Relaxed crystal structures

ScAsTe (P4/nmm), relaxed in PBE:
{"group": "P4/nmm", "origin": 2, "cell": {"a": 3.935, "c": 8.682}, "sites": [["Sc", "2c", 0.25, 0.25, 0.2497], ["As", "2a", 0.75, 0.25, 0], ["Te", "2c", 0.25, 0.25, 0.6294]]}

Li2Te (P4/nmm), relaxed in PBE:
{"group": "P4/nmm", "origin": 2, "cell": {"a": 4.288, "c": 7.014}, "sites": [["Li", "2c", 0.25, 0.25, 0.3533], ["Li", "2a", 0.75, 0.25, 0], ["Te", "2c", 0.25, 0.25, 0.7508]]}

YNiTe (P4/nmm), relaxed in PBE:
{"group": "P4/nmm", "origin": 2, "cell": {"a": 4.241, "c": 6.893}, "sites": [["Y", "2c", 0.25, 0.25, 0.3247], ["Ni", "2a", 0.75, 0.25, 0], ["Te", "2c", 0.25, 0.25, 0.7787]]}

YNiTe (P4/nmm), relaxed in PBE:
{"group": "P4/nmm", "origin": 2, "cell": {"a": 3.992, "c": 8.91}, "sites": [["Y", "2c", 0.25, 0.25, 0.2329], ["Ni", "2a", 0.75, 0.25, 0], ["Te", "2c", 0.25, 0.25, 0.6406]]}

LuAsTe (P4/nmm), relaxed in PBE:
{"group": "P4/nmm", "origin": 2, "cell": {"a": 4.023, "c": 8.964}, "sites": [["Lu", "2c", 0.25, 0.25, 0.2513], ["As", "2a", 0.75, 0.25, 0], ["Te", "2c", 0.25, 0.25, 0.6266]]}

Sc2Te (P4/nmm), relaxed in PBE:
{"group": "P4/nmm", "origin": 2, "cell": {"a": 4.138, "c": 8.029}, "sites": [["Sc", "2c", 0.25, 0.25, 0.3593], ["Sc", "2a", 0.75, 0.25, 0], ["Te", "2c", 0.25, 0.25, 0.7263]]}
